Relaxed point defects in KAc5Se8 (I-4)

Each is one defect in a periodic cell, named by the atoms that it adds and removes. Nearby atoms may have rearranged, and its site needn't be the most stable one. Unless it was free, the lattice is the bulk crystal's, which may come from another functional.

One Se vacancy (Ac20K4Se31, charge +2), relaxed in r2SCAN+rVV10:
55
Lattice="0 9.4019 -9.3441 9.4019 0 -9.3441 -9.4019 0 -9.3441" pbc="T T T"
Se -0.73 7.75 -25.181
Ac -1.212 7.057 -22.141
Se 1.663 8.726 -21.573
Ac -4.694 9.397 -21.018
Se -3.917 6.37 -20.48
Ac 2.337 5.947 -19.889
Se 0.693 3.116 -19.164
Se -0.721 6.284 -19.131
K 0.015 9.399 -18.697
Se -6.254 8.677 -18.229
Se 3.127 8.702 -18.204
Ac 3.453 2.333 -17.463
Ac -3.446 7.09 -17.469
Ac 5.875 7.063 -17.436
Se -3.028 3.999 -16.887
Se -6.445 5.366 -16.948
Se 3.039 5.42 -16.895
Ac 0 4.728 -16.38
Se 0.713 1.673 -15.857
Se -0.704 7.755 -15.793
Ac -2.352 1.224 -15.21
Ac -7.012 8.169 -15.222
Ac 2.371 8.159 -15.218
Se -3.97 7.834 -14.463
Se -5.42 1.563 -14.39
Se 3.965 1.594 -14.442
Se 5.443 7.84 -14.44
K -4.717 4.729 -14.021
K 4.702 4.702 -14.005
Se -1.589 3.963 -13.575
Se 1.589 5.438 -13.576
Se 7.803 3.976 -13.528
Se -7.826 5.458 -13.54
Ac 1.193 2.382 -12.958
Ac -8.205 2.375 -12.844
Ac -1.2 7.002 -12.813
Se -1.628 0.758 -12.185
Se 1.661 8.712 -12.231
Ac 4.675 0.015 -11.654
Se -5.489 3.038 -11.137
Se -3.93 6.402 -11.097
Se 3.61 3.011 -10.98
Ac -2.53 3.448 -10.602
Ac 2.476 6.045 -10.604
Ac 7.065 3.465 -10.542
Se -0.501 5.732 -9.889
K -0.003 9.31 -9.38
Se 6.309 0.726 -8.886
Se -3.117 0.75 -8.902
Ac 3.63 2.325 -7.981
Se -3.026 3.993 -7.561
Ac -0.039 4.773 -6.873
Se 0.72 1.79 -6.65
Ac -2.375 1.244 -5.886
Se -1.685 0.704 -2.883

One Se vacancy (Ac20K4Se31, charge -2), loosely relaxed in r2SCAN+rVV10:
55
Lattice="0 9.4019 -9.3441 9.4019 0 -9.3441 -9.4019 0 -9.3441" pbc="T T T"
K -0.002 9.39 -27.971
Ac -1.074 7.157 -22.471
Se 1.75 8.64 -21.524
Ac -4.704 9.379 -21.007
Se -4.001 6.389 -20.513
Ac 2.317 5.898 -19.906
Se -0.731 6.286 -19.278
Se 0.714 3.052 -19.007
K -0.005 9.4 -18.746
Se -6.282 8.665 -18.206
Se 3.114 8.671 -18.209
Ac 3.481 2.355 -17.488
Ac 5.917 7.046 -17.5
Ac -3.413 7.082 -17.531
Se -3.049 4.041 -16.944
Se -6.358 5.349 -16.949
Se 3.07 5.428 -16.918
Ac -0.01 4.75 -16.389
Se -0.689 7.724 -15.804
Se 0.042 0.154 -15.385
Ac -2.573 1.44 -15.168
Ac -6.882 7.96 -15.182
Ac 2.372 8.158 -15.217
Se 3.852 1.5 -14.533
Se -3.869 7.79 -14.451
Se 5.571 7.899 -14.542
Se -5.556 1.599 -14.448
K -4.703 4.697 -14
K 4.702 4.701 -14.048
Se -1.595 4.03 -13.565
Se 7.829 3.978 -13.567
Se 1.57 5.426 -13.565
Se -7.793 5.354 -13.545
Ac 1.109 2.26 -13.097
Ac -8.231 2.347 -12.788
Ac -1.167 7.051 -12.792
Se -1.752 0.757 -12.18
Se 1.689 8.684 -12.2
Ac 4.709 0.012 -11.674
Se 4.006 3.001 -11.172
Se -5.422 3.015 -11.143
Se -3.981 6.37 -11.144
Ac -2.327 3.494 -10.563
Ac 7.084 3.514 -10.591
Ac 2.322 5.881 -10.587
Se 0.731 3.111 -9.927
Se -0.719 6.333 -9.683
Se -3.122 0.729 -8.858
Se 6.284 0.723 -8.859
Ac 3.421 2.308 -8.197
Se -3.051 3.965 -7.572
Ac 0.007 4.66 -7.036
Se 0.691 1.673 -6.461
Ac -2.379 1.231 -5.869
Se -1.681 0.709 -2.856

One Se vacancy (Ac20K4Se31, charge +1, atomic moments summing to 0.3 μB), loosely relaxed in r2SCAN+rVV10:
55
Lattice="0 9.4019 -9.3441 9.4019 0 -9.3441 -9.4019 0 -9.3441" pbc="T T T"
Se -0.72 7.738 -25.164
Ac -1.227 7.044 -22.146
Se 1.669 8.711 -21.569
Se -3.964 6.373 -20.479
Ac 2.333 5.94 -19.886
Se 0.709 3.122 -19.159
Se -0.73 6.292 -19.136
Se -6.268 8.661 -18.232
Se 3.124 8.691 -18.215
Ac 3.46 2.326 -17.469
Ac -3.452 7.09 -17.479
Ac 5.916 7.06 -17.469
Se -3.037 3.999 -16.893
Se -6.437 5.362 -16.947
Se 3.034 5.411 -16.898
Ac -0.001 4.714 -16.37
Se 0.714 1.682 -15.803
Se -0.707 7.743 -15.798
Ac -2.353 1.22 -15.216
Ac -7.024 8.168 -15.221
Ac 2.372 8.16 -15.224
Se -3.974 7.825 -14.467
Se 5.435 7.823 -14.47
Se -5.422 1.565 -14.426
Se 3.959 1.583 -14.447
K -4.714 4.715 -14.019
K 4.694 4.694 -14.009
Se -1.593 3.971 -13.58
Se 1.577 5.432 -13.568
Se 7.808 3.973 -13.538
Se -7.826 5.444 -13.544
Ac -8.187 2.371 -12.824
Ac 1.178 2.385 -12.831
Ac -1.218 7.012 -12.806
Se -1.67 0.714 -12.225
Se 1.673 8.702 -12.23
Ac -4.692 -0.001 -11.683
Ac 4.683 0.009 -11.661
Se -5.423 3.025 -11.13
Se -3.962 6.382 -11.117
Se 3.793 3.021 -11.041
Ac -2.372 3.452 -10.584
Ac 2.389 5.984 -10.587
Ac 7.047 3.467 -10.549
Se -0.626 6.034 -9.819
K 0.016 0.06 -9.373
K -0.004 9.348 -9.366
Se -3.12 0.74 -8.895
Se 6.301 0.73 -8.887
Ac 3.575 2.321 -8.041
Se -3.016 3.988 -7.562
Ac -0.024 4.741 -6.918
Se 0.724 1.746 -6.569
Ac -2.378 1.234 -5.885
Se -1.681 0.704 -2.887

One Se vacancy (Ac20K4Se31, charge -1, atomic moments summing to 0.3 μB), loosely relaxed in r2SCAN+rVV10:
55
Lattice="0 9.4019 -9.3441 9.4019 0 -9.3441 -9.4019 0 -9.3441" pbc="T T T"
Ac -1.204 6.999 -22.292
Se 1.669 8.67 -21.583
Ac -4.699 9.359 -21.041
Ac 4.692 9.371 -21.016
Se -3.993 6.354 -20.499
Ac 2.322 5.903 -19.9
Se 0.712 3.098 -19.151
Se -0.743 6.258 -19.191
K -0.011 9.367 -18.715
K 9.385 9.398 -18.696
Se 3.107 8.648 -18.215
Se -6.305 8.658 -18.241
Ac 3.44 2.293 -17.486
Ac -3.477 7.023 -17.496
Ac 5.97 7.003 -17.475
Se -3.052 3.97 -16.914
Se -6.374 5.398 -16.903
Se 3.011 5.365 -16.899
Ac -0.017 4.635 -16.361
Se 0.672 1.537 -15.8
Se -0.725 7.661 -15.809
Ac -2.415 1.286 -15.233
Ac -7.063 8.142 -15.236
Ac 2.355 8.132 -15.231
Se -5.456 1.543 -14.468
Se 3.956 1.548 -14.476
Se -4.004 7.794 -14.484
Se 5.509 7.824 -14.513
K -4.715 4.683 -14.019
K 4.697 4.688 -14.028
Se 7.81 3.924 -13.553
Se -7.816 5.386 -13.557
Se -1.602 3.961 -13.547
Se 1.572 5.391 -13.549
Ac -8.18 2.333 -12.823
Ac 1.212 2.333 -12.836
Ac -1.242 6.998 -12.806
Se -1.683 0.691 -12.237
Se 1.654 8.655 -12.229
Se -5.422 2.976 -11.132
Se 3.97 2.979 -11.13
Se -3.988 6.348 -11.139
Ac 7.051 3.449 -10.568
Ac -2.353 3.437 -10.535
Ac 2.331 5.921 -10.545
Se 0.698 3.112 -9.828
Se -0.72 6.302 -9.738
Se -3.126 0.67 -8.892
Se 6.288 0.677 -8.871
Ac 3.407 2.323 -8.135
Se -3.078 3.927 -7.564
Ac -0.024 4.7 -7.008
Se 0.694 1.644 -6.456
Ac -2.371 1.207 -5.892
Se -1.698 0.664 -2.883

One Ac vacancy (Ac19K4Se32, charge -3), relaxed in r2SCAN+rVV10:
55
Lattice="0 9.4019 -9.3441 9.4019 0 -9.3441 -9.4019 0 -9.3441" pbc="T T T"
Se -0.727 7.685 -25.169
Ac -1.256 7.033 -22.176
Se 1.685 8.736 -21.579
Se -4.001 6.397 -20.455
Ac -2.25 3.488 -19.789
Ac 2.253 5.919 -19.788
Se 0.752 3.082 -19.228
Se -0.749 6.325 -19.23
Se -6.259 8.674 -18.233
Se 3.102 8.709 -18.221
Ac 5.905 7.055 -17.475
Ac 3.341 2.388 -17.446
Ac -3.336 7.021 -17.445
Se -3.149 3.975 -16.891
Se -6.415 5.429 -16.883
Se 3.152 5.432 -16.891
Se 0.734 1.56 -15.822
Se -0.73 7.848 -15.819
Ac -2.307 1.369 -15.261
Ac 2.312 8.042 -15.265
Ac -7.058 8.198 -15.239
Se -5.431 1.555 -14.474
Se 4.003 1.594 -14.482
Se -4.001 7.812 -14.479
Se 5.434 7.851 -14.472
K -4.716 4.694 -13.996
K 4.72 4.713 -13.998
Se -1.625 3.957 -13.475
Se 7.82 3.954 -13.524
Se -7.816 5.452 -13.522
Se 1.63 5.451 -13.476
Ac 1.213 2.45 -12.923
Ac -1.209 6.956 -12.922
Ac -8.141 2.375 -12.83
Se -1.684 0.694 -12.251
Se 1.687 8.713 -12.252
Ac -4.699 0.004 -11.684
Ac 4.702 0.004 -11.685
Se -5.397 3.011 -11.111
Se 4.03 3.018 -11.128
Se -4.026 6.392 -11.128
Ac -2.333 3.448 -10.538
Ac 2.333 5.961 -10.536
Se 0.75 3.127 -9.839
Se -0.749 6.28 -9.837
K -0.009 0.021 -9.37
K 0.012 9.387 -9.372
Se -3.139 0.734 -8.89
Se 6.304 0.699 -8.874
Ac 3.497 2.354 -8.132
Se -2.982 3.979 -7.539
Ac 0.003 4.704 -7.012
Se 0.727 1.722 -6.48
Ac -2.344 1.208 -5.896
Se -1.681 0.671 -2.894

One Ac vacancy (Ac19K4Se32, charge -2, atomic moments summing to 0.6 μB), loosely relaxed in r2SCAN+rVV10:
55
Lattice="0 9.4019 -9.3441 9.4019 0 -9.3441 -9.4019 0 -9.3441" pbc="T T T"
Se -0.729 7.689 -25.171
Ac -1.255 7.036 -22.184
Se 1.675 8.717 -21.577
Se -3.999 6.395 -20.461
Ac -2.259 3.502 -19.79
Ac 2.261 5.909 -19.791
Se 0.756 3.09 -19.24
Se -0.753 6.318 -19.239
Se -6.258 8.674 -18.247
Se 3.107 8.709 -18.241
Ac 5.907 7.061 -17.474
Ac 3.332 2.395 -17.445
Ac -3.331 7.012 -17.445
Se -3.136 3.965 -16.873
Se -6.41 5.429 -16.871
Se 3.14 5.443 -16.874
Se 0.739 1.568 -15.809
Se -0.738 7.839 -15.811
Ac -2.304 1.331 -15.303
Ac 2.305 8.077 -15.302
Ac -7.057 8.2 -15.244
Se -5.421 1.561 -14.473
Se 4.007 1.594 -14.479
Se -4.005 7.814 -14.479
Se 5.423 7.846 -14.472
K -4.694 4.69 -13.991
K 4.697 4.717 -13.991
Se -1.533 3.922 -13.475
Se 7.814 3.963 -13.53
Se -7.81 5.445 -13.532
Se 1.538 5.486 -13.474
Ac 1.246 2.401 -12.895
Ac -1.243 7.007 -12.897
Ac -8.144 2.371 -12.842
Se -1.688 0.753 -12.259
Se 1.691 8.654 -12.256
Ac -4.699 0.004 -11.692
Ac 4.702 0.003 -11.692
Se -5.4 3.015 -11.117
Se 4.023 3.023 -11.128
Se -4.018 6.384 -11.129
Ac -2.338 3.469 -10.503
Ac 2.341 5.938 -10.503
Se 0.747 3.124 -9.825
Se -0.743 6.283 -9.828
K -0.009 0.015 -9.371
K 0.012 9.392 -9.368
Se -3.14 0.732 -8.901
Se 6.3 0.699 -8.899
Ac 3.5 2.347 -8.13
Se -2.99 3.978 -7.526
Ac 0.001 4.703 -7.006
Se 0.733 1.718 -6.486
Ac -2.341 1.209 -5.898
Se -1.673 0.692 -2.886

One interstitial K atom (Ac20K5Se32, charge +1), relaxed in r2SCAN+rVV10:
57
Lattice="0 9.4019 -9.3441 9.4019 0 -9.3441 -9.4019 0 -9.3441" pbc="T T T"
Se -0.733 7.768 -25.111
Ac 2.255 8.472 -24.711
Se 1.15 5.291 -22.714
Ac -1.337 7.027 -22.11
Se 1.759 8.651 -21.615
Se -4.024 6.413 -20.416
Ac 2.208 5.959 -19.746
Se 0.733 3.159 -19.079
Se -0.777 6.32 -19.088
Se -6.272 8.752 -18.254
Se 3.099 8.698 -18.198
Ac 3.518 2.419 -17.513
Ac -3.451 7.132 -17.448
Ac 5.919 7.108 -17.433
Se -3.002 4.001 -16.892
Se 3.012 5.432 -16.841
Se -6.362 5.489 -16.701
Ac -0.02 4.735 -16.285
Se 0.704 1.732 -15.798
Se -0.68 7.737 -15.774
Ac -2.309 1.136 -15.225
Ac 2.357 8.148 -15.188
Se -3.843 8.125 -14.551
Se -5.486 1.414 -14.49
Se 3.925 1.686 -14.47
Se 5.436 7.811 -14.426
K -4.317 4.064 -14.152
K 4.637 4.749 -13.98
Se 7.619 3.949 -13.542
Se -1.436 3.979 -13.48
Se 1.602 5.462 -13.479
K -5.623 6.271 -13.424
Ac 1.27 2.405 -12.752
Ac -1.179 7.093 -12.761
Ac -8.244 2.31 -12.746
Se -1.651 0.719 -12.204
Se 1.676 8.672 -12.171
Ac -4.704 0.032 -11.668
Ac 4.73 0.094 -11.627
Se -5.406 3.112 -11.185
Se 3.985 3.065 -11.07
Se -3.926 6.457 -11.028
Ac -2.291 3.501 -10.504
Ac 7.068 3.502 -10.523
Ac 2.33 5.949 -10.459
Se 0.748 3.156 -9.739
Se -0.711 6.308 -9.734
K 9.375 0.038 -9.356
K -0.006 0.034 -9.318
Se -3.116 0.791 -8.884
Se 6.266 0.756 -8.855
Ac 3.43 2.336 -8.103
Se -3.047 4.054 -7.552
Ac -0.025 4.734 -6.94
Se 0.698 1.725 -6.425
Ac -2.367 1.355 -5.872
Se -1.658 0.748 -2.843

One interstitial K atom (Ac20K5Se32, charge +2, atomic moments summing to 0.7 μB), relaxed in r2SCAN+rVV10:
57
Lattice="0 9.4019 -9.3441 9.4019 0 -9.3441 -9.4019 0 -9.3441" pbc="T T T"
Se -0.72 7.769 -25.101
Ac 2.274 8.528 -24.752
Se 0.915 5.186 -22.667
Ac -1.362 7.164 -22.069
Se 1.736 8.59 -21.65
Se -4.013 6.411 -20.425
Ac -2.314 3.51 -19.821
Ac 2.205 5.953 -19.683
Se 0.736 3.151 -19.077
Se -0.781 6.331 -19.074
Se -6.268 8.758 -18.28
Se 3.095 8.7 -18.211
Ac 3.523 2.427 -17.515
Ac -3.465 7.124 -17.452
Ac 5.924 7.111 -17.45
Se -2.998 4.004 -16.886
Se 3.035 5.437 -16.819
Se -6.381 5.487 -16.666
Ac -0.009 4.746 -16.27
Se 0.721 1.753 -15.799
Se -0.7 7.758 -15.769
Ac -2.304 1.155 -15.248
Ac 2.365 8.159 -15.196
Se -5.472 1.453 -14.475
Se 3.976 1.693 -14.469
Se -3.909 8.031 -14.525
Se 5.441 7.833 -14.434
K -4.256 4.13 -14.133
K 4.695 4.759 -13.962
Se -1.397 3.986 -13.475
Se 7.8 4.015 -13.534
Se 1.63 5.464 -13.49
K -5.835 6.187 -13.444
Ac 1.293 2.418 -12.757
Ac -1.193 7.086 -12.764
Ac -8.192 2.198 -12.717
Se -1.657 0.78 -12.201
Se 1.679 8.63 -12.164
Ac -4.7 0.038 -11.666
Ac 4.723 0.074 -11.643
Se -5.421 3.124 -11.197
Se 4.012 3.067 -11.076
Se -3.974 6.43 -11.071
Ac -2.298 3.51 -10.504
Ac 2.344 5.943 -10.465
Se 0.761 3.159 -9.753
Se -0.726 6.307 -9.755
K 9.372 0.028 -9.353
K -0.005 0.051 -9.312
Se -3.121 0.785 -8.89
Se 6.267 0.756 -8.868
Ac 3.44 2.337 -8.098
Se -3.04 4.038 -7.522
Ac -0.026 4.738 -7.028
Se 0.707 1.738 -6.414
Ac -2.348 1.27 -5.901
Se -1.68 0.771 -2.86

One interstitial Ac atom (Ac21K4Se32, charge +3), loosely relaxed in r2SCAN+rVV10:
57
Lattice="0 9.4019 -9.3441 9.4019 0 -9.3441 -9.4019 0 -9.3441" pbc="T T T"
K -0.068 9.395 -27.953
Se -0.801 7.66 -25.091
Ac 2.215 8.224 -24.569
Ac -1.327 7.005 -22.098
Se 1.577 8.624 -21.538
Ac -4.759 9.401 -21.054
Ac 4.593 9.367 -20.998
Se -4.102 6.341 -20.526
Ac 2.223 5.96 -19.805
Se 0.702 3.095 -19.099
Se -0.866 6.22 -19.034
K -0.064 9.376 -18.662
Se -6.379 8.638 -18.251
Se 3.05 8.601 -18.211
Ac -3.69 7.178 -17.682
Ac 3.476 2.264 -17.458
Ac 5.862 7.024 -17.457
Se -3.26 3.811 -16.933
Se 3.028 5.362 -16.863
Se -6.406 5.381 -16.783
Ac 0.164 4.578 -16.454
Se 0.657 1.647 -15.777
Se -0.646 7.952 -15.769
Ac -2.405 1.123 -15.226
K -2.356 5.83 -15.182
Ac 2.328 8.147 -15.194
Se 3.912 1.552 -14.456
Se -5.489 1.606 -14.439
Se -4.239 7.788 -14.409
Se 5.361 7.822 -14.449
K 4.622 4.671 -13.989
Ac -4.943 4.577 -13.85
Se 7.776 3.949 -13.504
Se -7.846 5.36 -13.474
Se 1.445 5.376 -13.535
Se -1.724 3.79 -13.354
Ac 1.166 2.293 -12.753
Ac -1.098 7.154 -12.567
Se -1.744 0.631 -12.177
Se 1.639 8.652 -12.173
Se -4.053 6.294 -11.167
Se -5.483 3.031 -11.149
Se 3.912 2.988 -11.135
Ac 6.974 3.42 -10.527
Ac 2.274 5.829 -10.52
Ac -2.357 3.402 -10.405
Se 0.681 3.099 -9.752
Se -0.775 6.244 -9.71
Se 6.211 0.634 -8.892
Se -3.195 0.724 -8.873
Ac 3.37 2.24 -8.181
Se -3.095 3.96 -7.465
Ac -0.068 4.659 -6.951
Se 0.702 1.718 -6.405
Ac -2.407 1.232 -5.849
Ac 1.053 2.276 -3.389
Se -1.769 0.698 -2.835

Se in place of one K atom (Ac20K3Se33, charge +1), loosely relaxed in r2SCAN+rVV10:
56
Lattice="0 9.4019 -9.3441 9.4019 0 -9.3441 -9.4019 0 -9.3441" pbc="T T T"
Se -0.711 7.71 -25.137
Ac -1.218 7.029 -22.147
Se 1.679 8.712 -21.568
Ac 4.712 9.4 -21.183
Se -3.991 6.404 -20.488
Ac 2.45 6.063 -19.98
Se -0.586 6.065 -19.209
Se 0.355 2.609 -18.957
K 0.04 9.351 -18.694
Se -0.751 0.59 -18.195
Se -6.321 8.709 -18.244
Se 3.376 8.794 -18.229
Ac 5.979 6.941 -17.467
Ac -3.489 7.056 -17.499
Ac 3.479 2.289 -17.429
Se -3.022 3.923 -16.958
Se 2.956 5.401 -16.989
Se -6.383 5.464 -16.887
Ac -0.015 4.692 -16.284
Se -0.7 7.712 -15.844
Se 0.857 1.766 -15.599
Ac -2.261 1.189 -15.271
Ac -7.055 8.201 -15.249
Ac 2.404 8.184 -15.228
Se -5.39 1.576 -14.475
Se 4.043 1.586 -14.461
Se -3.972 7.802 -14.528
Se 5.451 7.816 -14.488
K -4.69 4.688 -14.027
K 4.681 4.709 -14.025
Se 7.814 3.994 -13.602
Se -7.819 5.42 -13.55
Se -1.578 3.992 -13.547
Se 1.6 5.468 -13.537
Ac -1.197 7.074 -12.786
Ac 1.256 2.428 -12.703
Se 1.679 8.729 -12.255
Se -1.663 0.713 -12.243
Ac -4.71 0.031 -11.693
Se -3.945 6.391 -11.168
Se 3.964 3.002 -11.095
Se -5.614 3.066 -11.065
Ac 6.957 3.533 -10.669
Ac -2.35 3.462 -10.575
Ac 2.275 6.047 -10.518
Se -0.765 6.265 -9.775
Se 0.696 3.138 -9.733
Se 6.212 0.558 -9.019
Se -3.116 0.705 -8.931
Ac 3.422 2.438 -8.08
Se -3.043 3.937 -7.561
Ac -0.004 4.704 -7.003
Se 0.736 1.669 -6.459
Ac -2.351 1.205 -5.939
Ac 1.166 2.343 -3.487
Se -1.723 0.739 -2.963

Se in place of one K atom (Ac20K3Se33, charge +3), loosely relaxed in r2SCAN+rVV10:
56
Lattice="0 9.4019 -9.3441 9.4019 0 -9.3441 -9.4019 0 -9.3441" pbc="T T T"
Se -0.722 7.778 -25.136
Ac -1.224 7.014 -22.144
Se 1.684 8.688 -21.56
Ac 4.703 9.387 -21.116
Ac -4.73 9.377 -21.031
Se -3.983 6.368 -20.48
Ac 2.459 6.037 -20.013
Se -0.572 6.062 -19.215
Se 0.4 2.709 -18.93
K 0.069 9.321 -18.685
Se -6.291 8.691 -18.266
Se 3.518 8.844 -18.211
Se -0.521 0.697 -17.899
Ac 5.999 6.931 -17.452
Ac -3.498 7.075 -17.502
Se 2.969 5.408 -17.013
Se -3.017 3.941 -16.944
Se -6.376 5.453 -16.907
Ac -0.01 4.727 -16.312
Se 1.14 1.56 -15.761
Se -0.705 7.705 -15.842
Ac -7.037 8.061 -15.256
Ac 2.408 8.169 -15.225
Ac -2.446 1.22 -15.119
Se 3.459 1.658 -14.595
Se -5.444 1.585 -14.474
Se 5.439 7.809 -14.464
Se -3.979 7.974 -14.517
K -4.682 4.748 -14.056
K 4.642 4.701 -14.049
Se -1.588 3.952 -13.581
Se 7.791 3.97 -13.623
Se -7.846 5.392 -13.573
Se 1.562 5.408 -13.549
Ac -1.18 7.083 -12.769
Ac 1.099 2.403 -12.611
Se 1.655 8.705 -12.263
Se -1.668 0.698 -12.189
Se 3.952 2.953 -11.162
Se -5.557 3.092 -11.198
Se -3.924 6.408 -11.177
Ac 6.947 3.537 -10.66
Ac -2.351 3.489 -10.573
Ac 2.277 6.035 -10.542
Se -0.751 6.277 -9.756
Se 0.699 3.139 -9.709
Se 6.293 0.56 -8.857
Se -3.084 0.716 -8.944
Ac -5.81 2.315 -8.3
Ac 3.439 2.467 -8.1
Se -3.055 3.911 -7.544
Ac -0.01 4.714 -7.007
Se 0.729 1.65 -6.472
Ac -2.282 1.225 -5.958
Ac 1.152 2.327 -3.484
Se -1.736 0.754 -2.918

Se in place of one K atom (Ac20K3Se33, charge -1), loosely relaxed in r2SCAN+rVV10:
56
Lattice="0 9.4019 -9.3441 9.4019 0 -9.3441 -9.4019 0 -9.3441" pbc="T T T"
Se -0.72 7.655 -25.106
Ac -1.244 6.994 -22.137
Se 1.658 8.683 -21.604
Ac -4.68 9.389 -21.065
Ac 4.666 9.373 -21.143
Se -4.014 6.38 -20.487
Ac 2.347 5.942 -19.905
Se 0.899 3.237 -19.18
Se -0.735 6.263 -19.132
K 0.012 9.388 -18.7
Se -6.292 8.693 -18.265
Se -1.146 1.038 -18.165
Se 3.158 8.692 -18.249
Ac 3.476 2.302 -17.519
Ac 5.947 6.93 -17.469
Ac -3.494 7.067 -17.517
Se -3.099 3.99 -16.905
Se -6.417 5.44 -16.902
Se 3.036 5.406 -16.893
Ac 0.002 4.665 -16.351
Se -0.702 7.688 -15.799
Se 0.855 1.737 -15.683
Ac -2.283 1.193 -15.305
Ac -7.075 8.197 -15.289
Ac 2.388 8.163 -15.225
Se -5.406 1.556 -14.508
Se 4.026 1.574 -14.485
Se -3.99 7.789 -14.514
Se 5.441 7.801 -14.49
K -4.688 4.683 -14.022
K 4.717 4.677 -13.979
Se -1.56 3.972 -13.564
Se -7.8 5.414 -13.551
Se 7.836 3.934 -13.539
Se 1.601 5.442 -13.543
Ac -8.142 2.351 -12.79
Ac 1.28 2.401 -12.763
Ac -1.215 7.041 -12.772
Se -1.649 0.7 -12.257
Se 1.685 8.708 -12.248
Se -5.338 3.001 -11.165
Se -3.987 6.375 -11.151
Se 4.024 3.006 -11.116
Ac -2.299 3.452 -10.57
Ac 7.168 3.359 -10.5
Ac 2.288 6.028 -10.534
Se 0.738 3.127 -9.771
Se -0.751 6.268 -9.77
Se 5.949 0.495 -8.906
Se -3.092 0.704 -8.925
Ac 3.414 2.397 -8.13
Se -3.014 3.919 -7.545
Ac -0.007 4.686 -6.977
Se 0.719 1.662 -6.449
Ac -2.357 1.184 -5.91
Se -1.729 0.666 -2.94

Se in place of one K atom (Ac20K3Se33, charge -3), loosely relaxed in r2SCAN+rVV10:
56
Lattice="0 9.4019 -9.3441 9.4019 0 -9.3441 -9.4019 0 -9.3441" pbc="T T T"
Se -0.71 7.669 -25.11
Ac -1.281 6.957 -22.114
Se 1.622 8.745 -21.627
Ac -4.698 9.354 -21.071
Se -4.047 6.368 -20.517
Ac 2.345 6.167 -19.875
Se -0.815 6.53 -19.128
Se 0.864 3.84 -19.028
Se 3.073 8.734 -18.27
Se -6.237 8.494 -18.243
Ac 3.003 2.114 -17.719
Ac -3.46 7.019 -17.535
Ac 6.011 7.029 -17.493
Se -2.962 3.948 -16.897
Se -6.375 5.336 -16.88
Se 3.136 5.444 -16.885
Ac 0.035 4.831 -16.299
Se 0.601 1.763 -15.727
Se -0.727 7.765 -15.72
Ac -2.362 1.182 -15.263
Ac -7.075 8.132 -15.264
Ac 2.42 8.147 -15.289
Se 3.876 1.561 -14.591
Se -5.407 1.549 -14.493
Se -4.039 7.762 -14.539
Se 5.459 7.786 -14.498
K 4.734 4.63 -14.014
K -4.72 4.666 -14
Se 1.619 5.38 -13.566
Se -1.603 4.006 -13.492
Se -7.814 5.421 -13.493
Se 7.83 3.894 -13.43
Ac 1.223 2.399 -12.794
Ac -1.182 7.048 -12.706
Ac -8.202 2.234 -12.556
Se 1.812 8.545 -12.377
Se -1.682 0.703 -12.253
Ac 4.642 0.015 -11.76
Se -5.387 2.989 -11.154
Se 4.065 3 -11.123
Se -3.978 6.402 -11.14
Ac -2.348 3.435 -10.508
Ac 2.321 5.941 -10.533
Ac 7.397 3.02 -10.384
Se -9.082 0.879 -9.961
Se 0.753 3.098 -9.769
Se -0.719 6.214 -9.752
K -0.031 0.085 -9.299
Se -3.173 0.7 -8.923
Se 6.188 0.626 -8.847
Ac 3.495 2.316 -8.152
Se -2.948 3.988 -7.517
Ac 0.023 4.65 -6.905
Se 0.723 1.666 -6.361
Ac -2.455 1.228 -5.97
Se -1.896 0.589 -3.087

Se in place of one K atom (Ac20K3Se33, charge +2, atomic moments summing to 0.6 μB), loosely relaxed in r2SCAN+rVV10:
56
Lattice="0 9.4019 -9.3441 9.4019 0 -9.3441 -9.4019 0 -9.3441" pbc="T T T"
Se -0.717 7.741 -25.133
Ac -1.213 7.018 -22.146
Se 1.681 8.709 -21.563
Se -3.986 6.398 -20.478
Ac 2.467 6.06 -19.996
Se -0.568 6.053 -19.214
Se 0.372 2.662 -18.973
K 0.052 9.345 -18.686
Se -6.326 8.702 -18.256
Se 3.454 8.828 -18.223
Se -0.607 0.611 -18.133
Ac -3.494 7.065 -17.485
Ac 5.985 6.938 -17.449
Se -3.023 3.92 -16.956
Se 2.953 5.402 -16.999
Se -6.378 5.465 -16.896
Ac -0.026 4.717 -16.304
Se -0.703 7.714 -15.841
Se 0.862 1.66 -15.714
Ac -2.364 1.204 -15.168
Ac -7.038 8.158 -15.249
Ac 2.405 8.179 -15.232
Se -5.42 1.584 -14.47
Se 3.899 1.58 -14.489
Se -3.961 7.84 -14.506
Se 5.444 7.819 -14.466
K -4.688 4.707 -14.032
K 4.665 4.701 -14.036
Se -1.58 3.967 -13.56
Se 7.806 3.984 -13.615
Se -7.825 5.414 -13.561
Se 1.583 5.436 -13.556
Ac -1.186 7.07 -12.781
Ac 1.197 2.41 -12.697
Se 1.669 8.715 -12.266
Se -1.667 0.703 -12.207
Ac 4.713 0.008 -11.817
Ac -4.731 0.016 -11.678
Se -3.927 6.404 -11.166
Se 3.952 2.992 -11.109
Se -5.597 3.078 -11.101
Ac 6.945 3.548 -10.677
Ac -2.357 3.474 -10.573
Ac 2.274 6.03 -10.538
Se 0.693 3.147 -9.754
Se -0.752 6.283 -9.756
Se 6.294 0.56 -8.942
Se -3.11 0.707 -8.927
Ac -5.88 2.288 -8.143
Ac 3.415 2.456 -8.085
Se -3.047 3.93 -7.557
Ac -0.007 4.712 -7.006
Se 0.716 1.662 -6.475
Ac -2.363 1.217 -5.93
Ac 1.162 2.34 -3.502
Se -1.714 0.744 -2.93
